Relaxed structures: Fm-3m Li2O(111) on Fd-3m CoAl2O4(111)

6 cells of Li2O(111) on 2 of CoAl2O4(111), with [1-21] along [10-1]; the film is strained by +2.0% and +2.0% in the plane and −0.8% along its normal. The learned potential PET-MAD placed the film on the substrate, for up to three pairs of terminations. DFT then relaxed up to 6 Å on each side of the interface, with the rest of the substrate held and the rest of the film rigid, and the same atoms of each slab alone.

The interface (32 Al, 16 Co, 84 Li and 106 O atoms), relaxed in r2SCAN+rVV10:
238
Lattice="5.7049 0 0 0 9.8811 0 0 0 51.2" pbc="T T F"
O 0.634 7.899 6.866
Co 1.117 9.325 7.979
Al 0.065 6.923 8.135
Co 2.865 4.976 8.814
O 4.44 6 8.994
O 1.248 5.93 9.125
O 1.556 0.803 9.191
O 2.86 3.181 9.217
O 5.634 3.349 9.296
O 5.665 8.195 9.405
O 2.756 8.313 9.39
Al 1.367 2.448 10.009
Al 0.02 4.945 10.244
Al 4.235 2.695 10.301
Al 4.205 7.527 10.286
Al 1.376 7.465 10.39
Al 2.613 9.84 10.396
O 2.935 1.612 11.129
O 5.653 6.555 11.241
O 5.666 1.865 11.314
O 1.264 4.042 11.355
O 4.428 4.125 11.416
O 2.826 6.78 11.391
O 4.032 9.019 11.422
O 1.494 8.958 11.541
Co 5.603 0.077 12.025
Co 2.801 4.958 12.055
Al 0.027 3.308 12.582
Al 2.839 8.237 12.654
Co 2.858 1.649 13.139
Co 5.698 6.581 13.186
O 1.263 2.565 13.841
O 4.442 2.565 13.841
O 0 4.752 13.841
O 1.59 7.505 13.841
O 4.115 7.505 13.841
O 2.852 9.692 13.841
O 0 0 13.975
O 2.852 4.941 13.975
Al 0 1.647 14.939
Al 1.426 4.117 14.939
Al 4.279 4.117 14.939
Al 2.852 6.587 14.939
Al 1.426 9.058 14.939
Al 4.279 9.058 14.939
O 0 3.294 15.903
O 2.852 8.234 15.903
O 1.263 0.729 16.037
O 4.442 0.729 16.037
O 2.852 3.482 16.037
O 1.59 5.67 16.037
O 4.115 5.67 16.037
O 0 8.423 16.037
Co 2.852 1.647 16.686
Co 0 6.587 16.686
Al 0 0 17.268
Al 2.852 4.941 17.268
Co 0 3.294 17.85
Co 2.852 8.234 17.85
O 0 1.458 18.499
O 1.59 4.212 18.499
O 4.115 4.212 18.499
O 2.852 6.399 18.499
O 1.263 9.152 18.499
O 4.442 9.152 18.499
O 2.852 1.647 18.633
O 0 6.587 18.633
Al 1.426 0.823 19.597
Al 4.279 0.823 19.597
Al 2.852 3.294 19.597
Al 1.426 5.764 19.597
Al 4.279 5.764 19.597
Al 0 8.234 19.597
O 0 0 20.561
O 2.852 4.941 20.561
O 2.852 0.189 20.695
O 1.59 2.376 20.695
O 4.115 2.376 20.695
O 0 5.129 20.695
O 1.263 7.316 20.695
O 4.442 7.316 20.695
Co 2.851 8.236 21.325
Co 0.009 3.296 21.398
Al 2.882 1.646 21.935
Al 5.671 6.588 21.903
Co 2.747 4.881 22.51
Co 5.661 9.851 22.503
O 1.602 0.841 23.088
O 1.163 5.798 23.145
O 4.331 5.872 23.062
O 5.657 8.021 23.142
O 4.121 0.931 23.163
O 2.82 3.081 23.231
O 2.819 8.206 23.258
O 0.074 3.321 23.416
Al 1.401 2.235 24.225
Al 5.447 4.986 24.175
Al 1.37 7.342 24.218
Al 4.212 7.407 24.233
Al 2.845 9.85 24.223
Al 4.298 2.471 24.438
O 5.626 6.532 25.176
O 2.839 1.62 25.254
O 0.064 1.717 25.329
O 2.763 6.677 25.268
O 1.553 8.908 25.285
O 4.45 4.093 25.406
O 4.026 8.99 25.35
Co 0.004 9.727 26.078
Al 2.74 8.053 26.517
Co 3.793 5.556 26.658
Li 3.535 0.791 26.844
Li 0.171 6.955 26.972
Li 0.733 1.802 27.265
Li 3.749 3.117 27.319
Li 0.68 4.423 27.423
O 4.088 7.419 27.414
O 5.43 0.199 27.929
O 1.62 8.061 27.89
O 2.656 1.574 28.187
O 2.851 4.699 28.166
O 5.567 3.007 28.281
O 0.004 5.779 28.362
Li 1.573 0.015 28.515
Li 5.346 8.298 28.471
Li 1.701 6.241 28.64
Li 4.54 1.535 28.807
Li 1.781 3.076 28.846
Li 4.687 4.423 28.936
Li 4.089 6.472 28.908
Li 2.588 8.148 29.791
Li 2.685 1.406 30.078
Li 5.525 9.758 30.078
Li 5.624 2.977 30.167
Li 2.716 4.699 30.151
Li 0.05 6.232 30.16
O 4.654 7.964 30.541
O 1.863 6.381 30.703
O 1.73 9.671 30.685
O 4.606 1.395 30.781
O 1.775 3.067 30.793
O 4.606 4.699 30.814
Li 0.858 8.022 31.318
Li 3.642 9.619 31.341
Li 0.838 1.397 31.418
Li 3.67 3.043 31.409
Li 0.825 4.651 31.425
Li 3.674 6.406 31.38
Li 4.63 1.408 32.694
Li 1.778 3.055 32.694
Li 4.63 4.702 32.694
Li 1.778 6.349 32.694
Li 4.63 7.996 32.694
Li 1.778 9.643 32.694
O 0.827 1.408 33.348
O 3.679 3.055 33.348
O 0.827 4.702 33.348
O 3.679 6.349 33.348
O 0.827 7.996 33.348
O 3.679 9.643 33.348
Li 2.728 1.408 34.001
Li 5.581 3.055 34.001
Li 2.728 4.702 34.001
Li 5.581 6.349 34.001
Li 2.728 7.996 34.001
Li 5.581 9.643 34.001
Li 0.827 1.408 35.309
Li 3.679 3.055 35.309
Li 0.827 4.702 35.309
Li 3.679 6.349 35.309
Li 0.827 7.996 35.309
Li 3.679 9.643 35.309
O 2.728 1.408 35.962
O 5.581 3.055 35.962
O 2.728 4.702 35.962
O 5.581 6.349 35.962
O 2.728 7.996 35.962
O 5.581 9.643 35.962
Li 4.63 1.408 36.616
Li 1.778 3.055 36.616
Li 4.63 4.702 36.616
Li 1.778 6.349 36.616
Li 4.63 7.996 36.616
Li 1.778 9.643 36.616
Li 2.728 1.408 37.923
Li 5.581 3.055 37.923
Li 2.728 4.702 37.923
Li 5.581 6.349 37.923
Li 2.728 7.996 37.923
Li 5.581 9.643 37.923
O 4.63 1.408 38.577
O 1.778 3.055 38.577
O 4.63 4.702 38.577
O 1.778 6.349 38.577
O 4.63 7.996 38.577
O 1.778 9.643 38.577
Li 0.827 1.408 39.231
Li 3.679 3.055 39.231
Li 0.827 4.702 39.231
Li 3.679 6.349 39.231
Li 0.827 7.996 39.231
Li 3.679 9.643 39.231
Li 4.631 1.407 40.526
Li 1.779 3.054 40.526
Li 4.631 4.701 40.526
Li 1.779 6.348 40.526
Li 4.631 7.995 40.526
Li 1.779 9.642 40.526
O 0.831 1.408 41.168
O 3.684 3.055 41.168
O 0.831 4.702 41.168
O 3.684 6.349 41.168
O 0.831 7.995 41.168
O 3.684 9.642 41.168
Li 2.727 1.407 41.815
Li 5.58 3.054 41.815
Li 2.727 4.7 41.815
Li 5.58 6.347 41.815
Li 2.727 7.994 41.815
Li 5.58 9.641 41.815
Li 0.83 1.41 43.115
Li 3.682 3.057 43.115
Li 0.83 4.704 43.115
Li 3.682 6.351 43.115
Li 0.83 7.998 43.115
Li 3.682 9.645 43.115
O 2.73 1.407 43.766
O 5.582 3.054 43.766
O 2.73 4.701 43.766
O 5.582 6.348 43.766
O 2.73 7.995 43.766
O 5.582 9.642 43.766
Li 4.628 1.407 44.377
Li 1.776 3.054 44.377
Li 4.628 4.701 44.377
Li 1.776 6.348 44.377
Li 4.628 7.995 44.377
Li 1.776 9.642 44.377

The strained slab of Fm-3m Li2O(111) alone (84 Li and 42 O atoms), relaxed in r2SCAN+rVV10:
126
Lattice="5.7049 0 0 0 9.8811 0 0 0 30.24" pbc="T T F"
Li 0.828 1.413 6.705
Li 3.68 3.06 6.705
Li 0.828 4.707 6.705
Li 3.68 6.354 6.705
Li 0.828 8.001 6.705
Li 3.68 9.648 6.705
O 2.73 1.414 7.317
O 5.582 3.061 7.317
O 2.73 4.707 7.317
O 5.582 6.354 7.317
O 2.73 8.001 7.317
O 5.582 9.648 7.317
Li 4.63 1.414 7.969
Li 1.778 3.061 7.969
Li 4.63 4.708 7.969
Li 1.778 6.354 7.969
Li 4.63 8.001 7.969
Li 1.778 9.648 7.969
Li 2.729 1.415 9.267
Li 5.581 3.062 9.267
Li 2.729 4.709 9.267
Li 5.581 6.356 9.267
Li 2.729 8.002 9.267
Li 5.581 9.649 9.267
O 4.631 1.416 9.915
O 1.779 3.063 9.915
O 4.631 4.71 9.915
O 1.779 6.357 9.915
O 4.631 8.004 9.915
O 1.779 9.651 9.915
Li 0.826 1.416 10.557
Li 3.679 3.063 10.557
Li 0.826 4.71 10.557
Li 3.679 6.356 10.557
Li 0.826 8.003 10.557
Li 3.679 9.65 10.557
Li 4.63 1.417 11.851
Li 1.777 3.064 11.851
Li 4.63 4.711 11.851
Li 1.777 6.358 11.851
Li 4.63 8.005 11.851
Li 1.777 9.652 11.851
O 0.826 1.417 12.505
O 3.679 3.064 12.505
O 0.826 4.711 12.505
O 3.679 6.358 12.505
O 0.826 8.005 12.505
O 3.679 9.652 12.505
Li 2.728 1.417 13.159
Li 5.58 3.064 13.159
Li 2.728 4.711 13.159
Li 5.58 6.358 13.159
Li 2.728 8.005 13.159
Li 5.58 9.652 13.159
Li 0.826 1.417 14.466
Li 3.679 3.064 14.466
Li 0.826 4.711 14.466
Li 3.679 6.358 14.466
Li 0.826 8.005 14.466
Li 3.679 9.652 14.466
O 2.728 1.417 15.12
O 5.58 3.064 15.12
O 2.728 4.711 15.12
O 5.58 6.358 15.12
O 2.728 8.005 15.12
O 5.58 9.652 15.12
Li 4.63 1.417 15.773
Li 1.777 3.064 15.773
Li 4.63 4.711 15.773
Li 1.777 6.358 15.773
Li 4.63 8.005 15.773
Li 1.777 9.652 15.773
Li 2.728 1.417 17.081
Li 5.58 3.064 17.081
Li 2.728 4.711 17.081
Li 5.58 6.358 17.081
Li 2.728 8.005 17.081
Li 5.58 9.652 17.081
O 4.63 1.417 17.734
O 1.777 3.064 17.734
O 4.63 4.711 17.734
O 1.777 6.358 17.734
O 4.63 8.005 17.734
O 1.777 9.652 17.734
Li 0.826 1.417 18.388
Li 3.679 3.064 18.388
Li 0.826 4.711 18.388
Li 3.679 6.358 18.388
Li 0.826 8.005 18.388
Li 3.679 9.652 18.388
Li 4.631 1.416 19.683
Li 1.778 3.063 19.683
Li 4.631 4.71 19.683
Li 1.778 6.357 19.683
Li 4.631 8.004 19.683
Li 1.778 9.651 19.683
O 0.831 1.417 20.325
O 3.683 3.064 20.325
O 0.831 4.711 20.325
O 3.683 6.358 20.325
O 0.831 8.005 20.325
O 3.683 9.651 20.325
Li 2.727 1.416 20.972
Li 5.579 3.062 20.972
Li 2.727 4.709 20.972
Li 5.579 6.356 20.972
Li 2.727 8.003 20.972
Li 5.579 9.65 20.972
Li 0.829 1.419 22.273
Li 3.682 3.066 22.273
Li 0.829 4.713 22.273
Li 3.682 6.36 22.273
Li 0.829 8.007 22.273
Li 3.682 9.653 22.273
O 2.729 1.416 22.923
O 5.582 3.063 22.923
O 2.729 4.71 22.923
O 5.582 6.357 22.923
O 2.729 8.004 22.923
O 5.582 9.651 22.923
Li 4.628 1.417 23.535
Li 1.776 3.063 23.535
Li 4.628 4.71 23.535
Li 1.776 6.357 23.535
Li 4.628 8.004 23.535
Li 1.776 9.651 23.535

The interface (32 Al, 16 Co, 84 Li and 106 O atoms), relaxed in r2SCAN+rVV10:
238
Lattice="5.7049 0 0 0 9.8811 0 0 0 53.76" pbc="T T F"
O 3.497 2.954 7.384
Co 3.977 4.38 8.496
Al 2.922 1.982 8.654
Co 0.014 0.036 9.33
O 1.588 1.062 9.513
O 4.103 0.99 9.646
O 4.412 5.747 9.706
O 0.009 8.125 9.738
O 2.784 8.288 9.812
O 2.813 3.254 9.924
O 5.609 3.371 9.909
Al 4.222 7.389 10.528
Al 2.874 0.005 10.761
Al 1.354 2.588 10.806
Al 1.383 7.635 10.817
Al 4.23 2.523 10.91
Al 5.468 4.9 10.914
O 0.082 6.554 11.649
O 2.8 1.614 11.759
O 2.814 6.805 11.83
O 5.681 1.839 11.909
O 1.177 4.081 11.943
O 4.119 8.982 11.873
O 1.576 9.065 11.933
O 4.347 4.019 12.058
Co 2.751 5.017 12.543
Co 5.654 0.018 12.573
Al 2.88 8.249 13.099
Al 5.691 3.296 13.172
Co 2.846 1.641 13.705
Co 0.005 6.59 13.658
O 1.263 2.565 14.361
O 4.442 2.565 14.361
O 0 4.752 14.361
O 1.59 7.505 14.361
O 4.115 7.505 14.361
O 2.852 9.692 14.361
O 0 0 14.494
O 2.852 4.941 14.494
Al 0 1.647 15.459
Al 1.426 4.117 15.459
Al 4.279 4.117 15.459
Al 2.852 6.587 15.459
Al 1.426 9.058 15.459
Al 4.279 9.058 15.459
O 0 3.294 16.423
O 2.852 8.234 16.423
O 1.263 0.729 16.556
O 4.442 0.729 16.556
O 2.852 3.482 16.556
O 1.59 5.67 16.556
O 4.115 5.67 16.556
O 0 8.423 16.556
Co 2.852 1.647 17.205
Co 0 6.587 17.205
Al 0 0 17.788
Al 2.852 4.941 17.788
Co 0 3.294 18.37
Co 2.852 8.234 18.37
O 0 1.458 19.019
O 1.59 4.212 19.019
O 4.115 4.212 19.019
O 2.852 6.399 19.019
O 1.263 9.152 19.019
O 4.442 9.152 19.019
O 2.852 1.647 19.152
O 0 6.587 19.152
Al 1.426 0.823 20.116
Al 4.279 0.823 20.116
Al 2.852 3.294 20.116
Al 1.426 5.764 20.116
Al 4.279 5.764 20.116
Al 0 8.234 20.116
O 0 0 21.081
O 2.852 4.941 21.081
O 2.852 0.189 21.214
O 1.59 2.376 21.214
O 4.115 2.376 21.214
O 0 5.129 21.214
O 1.263 7.316 21.214
O 4.442 7.316 21.214
Co 5.7 3.305 21.89
Co 2.861 8.224 21.928
Al 2.839 1.643 22.408
Al 0.019 6.574 22.49
Co 2.804 4.923 23.032
Co 5.596 9.779 23.034
O 1.489 0.922 23.532
O 4.022 0.858 23.674
O 2.827 3.077 23.685
O 4.444 5.742 23.663
O 1.256 5.843 23.721
O 5.659 7.993 23.777
O 5.64 3.318 23.858
O 2.936 8.216 23.949
Al 2.614 0.001 24.632
Al 1.382 2.445 24.675
Al 4.184 2.382 24.812
Al 4.212 7.125 24.818
Al 0.029 4.934 24.857
Al 1.391 7.367 25.052
O 2.715 1.523 25.709
O 5.67 1.692 25.692
O 5.638 6.518 25.819
O 1.291 3.973 25.942
O 2.852 6.612 25.895
O 1.565 9.03 25.854
O 4.396 3.891 26.103
Co 1.193 0.623 26.928
Al 0.073 3.053 26.874
Co 2.846 4.983 26.967
O 0.687 2.026 28.114
O 2.796 5.014 28.95
Li 1.907 6.824 29.114
Li 1.88 3.121 29.16
Li 4.759 5.108 29.275
Li 4.974 1.679 29.366
Li 4.802 8.371 29.37
Li 1.93 0.145 29.569
O 0.012 6.707 30.078
O 2.884 8.334 30.107
O 0.044 0.044 30.178
O 2.903 1.722 30.186
O 5.647 3.522 30.182
Li 0.926 5.056 30.558
Li 3.87 3.248 30.693
Li 3.894 6.852 30.724
Li 0.98 8.301 30.738
Li 3.879 0.116 30.759
Li 0.982 1.796 30.785
Li 0.063 6.664 32.033
Li 0.049 0.08 32.082
Li 2.885 1.724 32.089
Li 0.021 3.459 32.057
Li 2.865 8.368 32.063
Li 2.886 5.036 32.315
O 0.977 1.757 32.75
O 3.816 3.428 32.726
O 1.028 5.058 32.713
O 3.832 6.659 32.693
O 0.989 8.32 32.748
O 3.837 0.091 32.756
Li 1.936 0.1 33.392
Li 4.799 1.746 33.369
Li 1.911 3.351 33.383
Li 4.833 5.051 33.383
Li 1.916 6.732 33.384
Li 4.793 8.332 33.369
Li 3.84 0.101 34.688
Li 0.988 1.748 34.688
Li 3.84 3.395 34.688
Li 0.988 5.042 34.688
Li 3.84 6.689 34.688
Li 0.988 8.336 34.688
O 1.938 0.101 35.342
O 4.791 1.748 35.342
O 1.938 3.395 35.342
O 4.791 5.042 35.342
O 1.938 6.689 35.342
O 4.791 8.336 35.342
Li 0.037 0.101 35.995
Li 2.889 1.748 35.995
Li 0.037 3.395 35.995
Li 2.889 5.042 35.995
Li 0.037 6.689 35.995
Li 2.889 8.336 35.995
Li 1.938 0.101 37.303
Li 4.791 1.748 37.303
Li 1.938 3.395 37.303
Li 4.791 5.042 37.303
Li 1.938 6.689 37.303
Li 4.791 8.336 37.303
O 0.037 0.101 37.957
O 2.889 1.748 37.957
O 0.037 3.395 37.957
O 2.889 5.042 37.957
O 0.037 6.689 37.957
O 2.889 8.336 37.957
Li 3.84 0.101 38.61
Li 0.988 1.748 38.61
Li 3.84 3.395 38.61
Li 0.988 5.042 38.61
Li 3.84 6.689 38.61
Li 0.988 8.336 38.61
Li 0.037 0.101 39.918
Li 2.889 1.748 39.918
Li 0.037 3.395 39.918
Li 2.889 5.042 39.918
Li 0.037 6.689 39.918
Li 2.889 8.336 39.918
O 3.84 0.101 40.571
O 0.988 1.748 40.571
O 3.84 3.395 40.571
O 0.988 5.042 40.571
O 3.84 6.689 40.571
O 0.988 8.336 40.571
Li 1.938 0.101 41.225
Li 4.791 1.748 41.225
Li 1.938 3.395 41.225
Li 4.791 5.042 41.225
Li 1.938 6.689 41.225
Li 4.791 8.336 41.225
Li 3.839 0.101 42.52
Li 0.987 1.747 42.52
Li 3.839 3.394 42.52
Li 0.987 5.041 42.52
Li 3.839 6.688 42.52
Li 0.987 8.335 42.52
O 1.934 0.101 43.162
O 4.786 1.748 43.162
O 1.934 3.395 43.162
O 4.786 5.042 43.162
O 1.934 6.689 43.162
O 4.786 8.335 43.162
Li 0.038 0.1 43.809
Li 2.89 1.746 43.809
Li 0.038 3.393 43.809
Li 2.89 5.04 43.809
Li 0.038 6.687 43.809
Li 2.89 8.334 43.809
Li 1.936 0.103 45.109
Li 4.788 1.75 45.109
Li 1.936 3.397 45.109
Li 4.788 5.044 45.109
Li 1.936 6.691 45.109
Li 4.788 8.338 45.109
O 0.035 0.1 45.76
O 2.888 1.747 45.76
O 0.035 3.394 45.76
O 2.888 5.041 45.76
O 0.035 6.688 45.76
O 2.888 8.335 45.76
Li 3.841 0.101 46.372
Li 0.989 1.747 46.372
Li 3.841 3.394 46.372
Li 0.989 5.041 46.372
Li 3.841 6.688 46.372
Li 0.989 8.335 46.372
